Relaxed structures: Cmcm Sr3Sn2O7(100) on Pnma SrSnO3(010)

1 cell of Sr3Sn2O7(100) on 1 of SrSnO3(010), with [010] along [001]; the film is strained by +0.2% and −1.2% in the plane and +0.7% along its normal. The learned potential PET-MAD placed the film on the substrate, for up to three pairs of terminations. DFT then relaxed up to 6 Å on each side of the interface, with the rest of the substrate held and the rest of the film rigid, and the same atoms of each slab alone.

The interface (58 O, 18 Sn and 22 Sr atoms), relaxed in r2SCAN+rVV10:
98
Lattice="5.7181 0 0 0 5.7189 0 0 0 51.84" pbc="T T F"
O 0.296 0.087 6.627
O 2.564 2.946 6.628
Sr 0.093 2.667 6.802
Sr 2.773 5.524 6.803
O 4.036 1.17 8.427
O 4.541 4.031 8.423
Sn 2.87 2.846 8.641
Sn 5.71 5.705 8.639
O 1.186 1.665 8.919
O 1.673 4.523 8.918
Sr 2.837 0.162 10.697
O 3.232 2.777 10.67
Sr 0.023 3.024 10.697
O 5.347 5.635 10.669
O 1.242 1.615 12.409
O 1.617 4.475 12.409
Sn 0 0 12.691
Sn 2.859 2.859 12.691
O 4.101 1.244 12.973
O 4.476 4.103 12.973
O 0.38 0.071 14.711
Sr 5.689 2.712 14.711
O 2.479 2.93 14.711
Sr 2.888 5.571 14.711
O 4.101 1.244 16.449
O 4.476 4.103 16.449
Sn 0 0 16.732
Sn 2.859 2.859 16.732
O 1.242 1.615 17.014
O 1.617 4.475 17.014
Sr 2.83 0.148 18.752
O 3.24 2.789 18.752
Sr 0.029 3.007 18.752
O 5.338 5.648 18.752
O 1.243 1.614 20.48
O 1.615 4.473 20.48
Sn 0.001 0 20.767
Sn 2.858 2.859 20.767
O 4.102 1.245 21.05
O 4.474 4.105 21.051
O 0.387 0.077 22.78
Sr 5.687 2.707 22.781
O 2.47 2.936 22.78
Sr 2.889 5.566 22.781
O 4.101 1.246 24.508
O 4.473 4.106 24.506
Sn 5.717 0.001 24.795
Sn 2.857 2.861 24.795
O 1.241 1.616 25.081
O 1.615 4.476 25.081
Sr 2.827 0.154 26.811
O 3.244 2.786 26.808
Sr 0.029 3.015 26.81
O 5.33 5.642 26.808
O 1.242 1.617 28.539
O 1.614 4.477 28.544
Sn 5.715 0.006 28.824
Sn 2.858 2.865 28.824
O 4.106 1.253 29.101
O 4.466 4.113 29.104
O 0.373 0.037 30.834
Sr 5.695 2.764 30.834
O 2.482 2.886 30.834
Sr 2.878 5.622 30.832
O 4.287 1.398 32.57
O 4.285 4.258 32.563
Sn 2.854 2.826 32.861
Sn 0 5.687 32.861
O 1.428 1.397 33.106
O 1.425 4.255 33.094
Sr 5.671 2.828 34.698
Sr 2.901 5.684 34.697
O 3.145 2.833 34.899
O 5.428 5.681 34.899
O 0.289 2.827 37.095
O 2.566 5.687 37.095
Sr 2.809 2.827 37.297
Sr 0.045 5.686 37.296
O 4.287 1.398 38.891
O 4.285 4.256 38.893
Sn 5.713 2.827 39.133
Sn 2.86 5.687 39.133
O 1.428 1.397 39.424
O 1.427 4.258 39.43
Sr 0.006 0.043 41.142
Sr 2.848 2.91 41.144
O 5.36 2.757 41.163
O 3.212 5.612 41.164
O 1.676 1.611 42.932
O 1.179 4.468 42.932
Sn 5.705 2.784 43.194
Sn 2.866 5.644 43.194
O 4.555 1.094 43.383
O 4.021 3.957 43.388
Sr 2.761 2.616 45.036
Sr 0.088 5.478 45.034
O 2.578 0.026 45.211
O 0.275 2.882 45.21

The strained slab of Cmcm Sr3Sn2O7(100) alone (28 O, 8 Sn and 12 Sr atoms), relaxed in r2SCAN+rVV10:
48
Lattice="5.7181 0 0 0 5.7189 0 0 0 32" pbc="T T F"
O 5.437 0.027 6.787
O 3.133 2.891 6.786
Sr 5.626 2.619 6.962
Sr 2.951 5.479 6.96
O 1.692 1.1 8.609
O 1.159 3.959 8.617
Sn 2.846 2.787 8.803
Sn 0.007 5.647 8.803
O 4.534 1.615 9.06
O 4.035 4.474 9.064
O 2.503 2.756 10.833
O 0.349 5.629 10.832
Sr 2.863 0.048 10.853
Sr 5.709 2.904 10.855
O 4.285 1.402 12.573
O 4.283 4.262 12.567
Sn 2.853 2.831 12.864
Sn 5.717 5.691 12.864
O 1.426 1.401 13.109
O 1.424 4.259 13.097
Sr 5.67 2.832 14.701
Sr 2.9 5.689 14.7
O 3.143 2.837 14.902
O 5.426 5.686 14.902
O 0.288 2.832 17.098
O 2.564 5.691 17.098
Sr 2.808 2.832 17.3
Sr 0.043 5.69 17.299
O 4.285 1.402 18.894
O 4.284 4.26 18.896
Sn 5.711 2.831 19.136
Sn 2.859 5.691 19.136
O 1.426 1.402 19.427
O 1.425 4.262 19.433
Sr 0.005 0.048 21.145
Sr 2.846 2.914 21.147
O 5.359 2.761 21.166
O 3.211 5.616 21.167
O 1.675 1.615 22.935
O 1.177 4.473 22.935
Sn 5.703 2.788 23.197
Sn 2.865 5.648 23.197
O 4.553 1.099 23.386
O 4.019 3.961 23.391
Sr 2.759 2.62 25.04
Sr 0.086 5.482 25.038
O 2.576 0.03 25.214
O 0.273 2.886 25.213

The interface (58 O, 18 Sn and 22 Sr atoms), relaxed in r2SCAN+rVV10:
98
Lattice="5.7181 0 0 0 5.7189 0 0 0 53.76" pbc="T T F"
O 1.209 1.628 7.353
O 1.644 4.476 7.367
Sn 2.815 2.835 7.612
Sn 0.05 5.699 7.619
O 4.165 1.298 7.811
O 4.42 4.159 7.811
Sr 5.684 2.725 9.539
Sr 2.896 5.584 9.536
O 0.364 0.062 9.611
O 2.497 2.914 9.608
O 4.093 1.234 11.329
O 4.482 4.096 11.326
Sn 2.861 2.86 11.623
Sn 5.717 5.718 11.623
O 1.242 1.615 11.898
O 1.617 4.475 11.898
Sr 2.83 0.148 13.636
O 3.24 2.789 13.636
Sr 0.029 3.007 13.636
O 5.338 5.648 13.636
O 1.242 1.615 15.374
O 1.617 4.475 15.374
Sn 0 0 15.656
Sn 2.859 2.859 15.656
O 4.101 1.244 15.939
O 4.476 4.103 15.939
O 0.38 0.071 17.677
Sr 5.689 2.712 17.677
O 2.479 2.93 17.677
Sr 2.888 5.571 17.677
O 4.101 1.244 19.415
O 4.476 4.103 19.415
Sn 0 0 19.697
Sn 2.859 2.859 19.697
O 1.242 1.615 19.979
O 1.617 4.475 19.979
Sr 2.835 0.146 21.704
O 3.229 2.789 21.709
Sr 0.023 3.006 21.704
O 5.348 5.65 21.709
O 1.261 1.599 23.459
O 1.596 4.458 23.458
Sn 5.712 0.002 23.738
Sn 2.864 2.861 23.738
O 4.116 1.261 23.957
O 4.46 4.12 23.955
Sr 0.046 2.743 25.584
Sr 2.811 5.601 25.584
O 0.278 0.056 25.769
O 2.58 2.919 25.769
O 3.13 0.062 27.975
O 5.443 2.914 27.975
Sr 2.905 2.742 28.165
Sr 5.669 5.605 28.166
O 1.25 1.256 29.801
O 1.605 4.116 29.793
Sn 2.852 -0.001 30.01
Sn 0.003 2.86 30.01
O 4.119 1.6 30.279
O 4.454 4.461 30.273
Sr 5.701 0.091 32.042
O 0.356 2.845 32.034
Sr 2.871 2.951 32.042
O 2.499 5.691 32.034
O 4.285 1.465 33.763
O 4.286 4.324 33.769
Sn 2.854 0.033 34.06
Sn 0 2.894 34.06
O 1.425 1.462 34.294
O 1.428 4.323 34.305
Sr 5.671 0.035 35.898
Sr 2.901 2.891 35.896
O 3.145 0.04 36.099
O 5.428 2.888 36.099
O 0.289 0.034 38.295
O 2.565 2.893 38.294
Sr 2.809 0.034 38.497
Sr 0.045 2.892 38.496
O 4.285 1.463 40.093
O 4.286 4.323 40.091
Sn 5.712 0.034 40.333
Sn 2.86 2.894 40.333
O 1.427 1.464 40.63
O 1.427 4.323 40.624
Sr 2.848 0.117 42.344
Sr 0.006 2.969 42.341
O 3.212 2.819 42.363
O 5.36 5.683 42.363
O 1.179 1.675 44.132
O 1.676 4.537 44.132
Sn 2.866 2.851 44.393
Sn 5.705 5.709 44.393
O 4.02 1.164 44.587
O 4.555 4.02 44.583
Sr 0.088 2.684 46.234
Sr 2.761 5.542 46.236
O 0.275 0.089 46.41
O 2.578 2.951 46.41
